Relaxed crystal structures

NaSi2BO6 (C2), relaxed in r2SCAN:
{"group": "I2", "cell": {"a": 4.741, "b": 6.973, "c": 14.372, "beta": 90.46}, "sites": [["Na", "4c", -0.0033, 0.5, 0.331], ["B", "4c", 0.4869, 0.2804, 0.3327], ["Si", "2a", 0, 0.0008, 0], ["Si", "2b", 0.5, 0.2807, 0], ["Si", "4c", -0.0156, 0.0427, 0.3274], ["O", "4c", 0.2543, 0.1392, 0.0386], ["O", "4c", 0.8835, 0.8841, 0.0879], ["O", "4c", 0.23, 0.1848, 0.3636], ["O", "4c", 0.7018, 0.1544, 0.293], ["O", "4c", 0.8888, 0.9019, 0.4127], ["O", "4c", 0.0994, 0.9188, 0.2408]]}

NaSi2BO6 (I-4), relaxed in r2SCAN:
{"group": "I-4", "cell": {"a": 4.765, "c": 21.088}, "sites": [["Na", "4e", 0, 0, 0.1418], ["B", "4f", 0, 0.5, 0.0774], ["Si", "2a", 0, 0, 0], ["Si", "4e", 0, 0, 0.3421], ["Si", "2d", 0, 0.5, 0.75], ["O", "8g", 0.104, 0.26, 0.044], ["O", "8g", 0.2314, 0.6096, 0.1209], ["O", "8g", 0.3824, 0.248, 0.2052]]}

NaSi2BO6 (C2), relaxed in r2SCAN:
{"group": "I2", "cell": {"a": 4.724, "b": 20.955, "c": 4.759, "beta": 90.72}, "sites": [["Na", "2a", 0, 0.148, 0], ["Na", "2a", 0, 0.4915, 0], ["B", "2b", 0.5, 0.0767, 0], ["B", "2b", 0.5, 0.4167, 0], ["Si", "2a", 0, -0.0043, 0], ["Si", "2a", 0, 0.3396, 0], ["Si", "2a", 0, 0.6574, 0], ["Si", "2b", 0.5, 0.7504, 0], ["O", "4c", 0.2645, 0.0407, 0.1117], ["O", "4c", 0.8868, 0.9575, 0.269], ["O", "4c", 0.6135, 0.1173, 0.2356], ["O", "4c", 0.7635, 0.8804, 0.613], ["O", "4c", 0.2427, 0.2021, 0.3809], ["O", "4c", 0.6189, 0.7913, 0.257]]}
